Relaxed structures: R-3m Y2C(0001) on I41md NbP(101)

7 cells of Y2C(0001) on 4 of NbP(101), with [10-10] along [1-1-1]; the film is strained by +2.7% and −2.4% in the plane and +0.1% along its normal. The learned potential PET-MAD placed the film on the substrate, for up to three pairs of terminations. DFT then relaxed up to 6 Å on each side of the interface, with the rest of the substrate held and the rest of the film rigid, and the same atoms of each slab alone.

The interface (14 C, 32 Nb, 32 P and 28 Y atoms), relaxed in r2SCAN+rVV10:
106
Lattice="1.6671 5.9381 0 -11.6701 5.9381 0 0 0 35.84" pbc="T T F"
Nb -10.003 5.784 6.801
Nb -6.669 5.784 6.801
Nb -3.335 5.784 6.801
Nb 0 5.784 6.801
Nb -3.331 2.273 7.49
Nb 0.003 2.273 7.49
Nb -8.333 8.211 7.49
Nb -4.998 8.211 7.49
P -5 4.182 7.756
P -1.666 4.182 7.756
P -10.002 10.12 7.756
P -6.667 10.12 7.756
P -1.666 1.038 8.848
P -10.002 6.976 8.848
P -6.668 6.976 8.848
P -3.334 6.976 8.848
Nb -6.667 4.625 9.751
Nb -3.333 4.625 9.751
Nb 0.001 4.625 9.751
Nb -8.335 10.563 9.751
Nb 0.002 1.448 10.649
Nb -8.334 7.386 10.649
Nb -5 7.386 10.649
Nb -1.665 7.386 10.649
P -5.002 3.295 11.125
P -1.668 3.295 11.125
P -10.003 9.233 11.125
P -6.669 9.233 11.125
P -10.003 5.968 11.936
P -6.669 5.968 11.936
P -3.334 5.968 11.936
P 0 5.968 11.936
Nb -6.669 3.67 13.001
Nb -3.334 3.67 13.001
Nb 0 3.67 13.001
Nb -8.336 9.608 13.001
Nb -0.005 0.485 13.791
Nb -8.326 6.42 13.793
Nb -4.992 6.424 13.808
Nb -1.671 6.424 13.807
P -1.682 2.312 14.379
P -10.012 8.248 14.352
P -6.669 8.251 14.356
P -3.321 8.255 14.388
P -3.335 5.048 15.147
P -0.009 5.029 15.093
P -6.644 5.05 15.111
P -8.316 10.98 15.068
Nb -0.009 2.78 16.247
Nb -8.363 8.733 16.217
Nb -5.012 8.732 16.225
Nb -3.311 2.797 16.311
Nb -9.983 11.541 16.843
Nb -8.338 5.574 16.907
Nb -1.606 5.59 16.94
Nb -4.988 5.567 17.003
P -6.711 7.365 17.547
P -10.017 7.333 17.618
P -3.386 7.416 17.696
P -1.649 1.389 17.795
P 0.217 4.23 18.241
P -8.348 10.216 18.242
P -6.73 4.202 18.29
P -3.195 4.355 18.33
Y -1.344 3.275 20.139
Y -9.343 8.466 20.15
Y 1.376 5.852 20.157
Y -2.223 6.64 20.165
Y -5.7 7.628 20.162
Y -4.893 4.112 20.333
Y -8.387 5.034 20.334
C -7.835 7.049 21.538
C 0.232 1.889 21.551
C -0.755 5.27 21.598
C -4.312 6.131 21.59
C -3.382 2.675 21.651
C -8.844 10.407 21.687
C -6.95 3.588 21.75
Y -1.812 1.309 22.855
Y 0.77 3.881 22.86
Y -2.762 4.705 22.888
Y -6.332 5.625 22.927
Y -9.932 6.473 22.879
Y -3.718 8.085 22.942
Y -7.321 8.977 22.938
Y 0.198 1.875 26.288
Y -3.375 2.724 26.288
Y -6.947 3.572 26.288
Y -0.755 5.269 26.288
Y -4.327 6.117 26.288
Y -7.9 6.965 26.288
Y -8.853 10.358 26.288
C -1.863 1.309 27.672
C 0.756 3.854 27.672
C -2.816 4.703 27.672
C -6.388 5.551 27.672
C -9.961 6.399 27.672
C -3.769 8.096 27.672
C -7.341 8.944 27.672
Y -1.311 3.292 28.964
Y -4.883 4.14 28.964
Y -8.456 4.988 28.964
Y 1.309 5.836 28.964
Y -2.264 6.685 28.964
Y -5.836 7.533 28.964
Y -9.409 8.381 28.964

The strained slab of R-3m Y2C(0001) alone (14 C and 28 Y atoms), relaxed in r2SCAN+rVV10:
42
Lattice="1.6671 5.9381 0 -11.6701 5.9381 0 0 0 22.4" pbc="T T F"
Y -1.255 3.331 6.907
Y -4.827 4.179 6.907
Y -8.4 5.028 6.907
Y 1.365 5.876 6.907
Y -2.207 6.724 6.907
Y -5.78 7.572 6.907
Y -9.352 8.421 6.907
C 0.262 1.924 8.116
C -3.31 2.772 8.116
C -6.883 3.62 8.116
C -0.69 5.317 8.115
C -4.263 6.165 8.116
C -7.835 7.014 8.115
C -8.788 10.407 8.116
Y -1.817 1.352 9.574
Y 0.803 3.897 9.574
Y -2.77 4.745 9.574
Y -6.342 5.594 9.574
Y -9.915 6.442 9.574
Y -3.722 8.139 9.574
Y -7.295 8.987 9.574
Y 0.185 1.901 12.883
Y -3.388 2.749 12.883
Y -6.96 3.598 12.883
Y -0.768 5.294 12.883
Y -4.34 6.143 12.883
Y -7.913 6.991 12.883
Y -8.865 10.384 12.883
C -1.876 1.335 14.267
C 0.744 3.88 14.267
C -2.829 4.728 14.267
C -6.401 5.577 14.267
C -9.974 6.425 14.267
C -3.781 8.121 14.267
C -7.354 8.97 14.267
Y -1.324 3.317 15.56
Y -4.896 4.165 15.56
Y -8.469 5.014 15.56
Y 1.296 5.862 15.56
Y -2.276 6.71 15.56
Y -5.849 7.559 15.56
Y -9.421 8.407 15.56

The interface (14 C, 32 Nb, 32 P and 28 Y atoms), relaxed in r2SCAN+rVV10:
106
Lattice="1.6671 5.9381 0 -11.6701 5.9381 0 0 0 36" pbc="T T F"
P -1.679 1.768 6.514
P -10.015 7.706 6.514
P -6.68 7.706 6.514
P -3.346 7.706 6.514
Nb -10 5.631 7.718
Nb -6.665 5.631 7.718
Nb -3.331 5.631 7.718
Nb 0.003 5.631 7.718
Nb -3.334 2.3 8.363
Nb 0 2.3 8.363
Nb -8.336 8.238 8.363
Nb -5.002 8.238 8.363
P -5 4.17 8.867
P -1.666 4.17 8.867
P -10.002 10.108 8.867
P -6.667 10.108 8.867
P -1.668 0.981 9.751
P -10.004 6.919 9.751
P -6.67 6.919 9.751
P -3.336 6.919 9.751
Nb -6.667 4.6 10.781
Nb -3.333 4.6 10.781
Nb 0.001 4.6 10.781
Nb -8.335 10.538 10.781
Nb 0.002 1.411 11.593
Nb -8.334 7.349 11.593
Nb -5 7.349 11.593
Nb -1.665 7.349 11.593
P -5.002 3.233 12.117
P -1.667 3.233 12.117
P -10.003 9.171 12.117
P -6.669 9.171 12.117
P -10.003 5.968 12.917
P -6.669 5.968 12.917
P -3.334 5.968 12.917
P 0 5.968 12.917
Nb -6.675 3.676 13.982
Nb -3.323 3.673 13.971
Nb 0.017 3.672 13.993
Nb -8.334 9.619 14.011
Nb 0.015 0.465 14.799
Nb -8.333 6.41 14.799
Nb -5 6.419 14.767
Nb -1.659 6.411 14.771
P -1.639 2.301 15.324
P -3.332 8.245 15.297
P -9.984 8.249 15.388
P -6.673 8.252 15.362
P -6.648 5.032 16.102
P -3.33 5.032 16.072
P -0.006 5.017 16.124
P -8.325 10.967 16.181
Nb -3.327 2.783 17.11
Nb -0.004 2.766 17.213
Nb -4.956 8.725 17.174
Nb -8.297 8.702 17.274
Nb -4.967 5.527 17.813
Nb -1.709 5.585 17.811
Nb -8.254 5.562 17.873
Nb -10.065 11.55 17.864
P -3.293 7.43 18.533
P -1.741 1.501 18.642
P -6.526 7.371 18.598
P -9.976 7.266 18.656
Y -3.551 3.069 20.596
Y -7.168 3.846 20.642
Y 0.035 2.276 20.718
Y -8.965 10.74 20.741
Y -0.852 5.671 20.799
Y -4.577 6.497 20.792
Y -8.113 7.321 20.834
C -5.084 4.468 22.026
C -0.478 0.277 22.125
C -1.46 3.687 22.101
C -8.616 5.332 22.113
C -2.396 7.061 22.122
C -6 7.902 22.198
C -9.558 8.793 22.171
Y -2.031 1.706 23.395
Y 0.585 4.243 23.432
Y -3.005 5.057 23.365
Y -6.577 5.87 23.428
Y -10.141 6.783 23.446
Y -3.925 8.459 23.394
Y -7.516 9.319 23.459
Y -0.484 0.282 26.815
Y -1.437 3.675 26.815
Y -5.009 4.524 26.815
Y -8.582 5.372 26.815
Y -2.389 7.069 26.815
Y -5.962 7.917 26.815
Y -9.534 8.765 26.815
C -1.996 1.697 28.199
C 0.624 4.242 28.199
C -2.948 5.09 28.199
C -6.521 5.938 28.199
C -10.093 6.787 28.199
C -3.901 8.483 28.199
C -7.473 9.331 28.199
Y 0.072 2.26 29.492
Y -3.501 3.108 29.492
Y -7.073 3.956 29.492
Y -0.881 5.653 29.492
Y -4.453 6.501 29.492
Y -8.026 7.349 29.492
Y -8.978 10.742 29.492
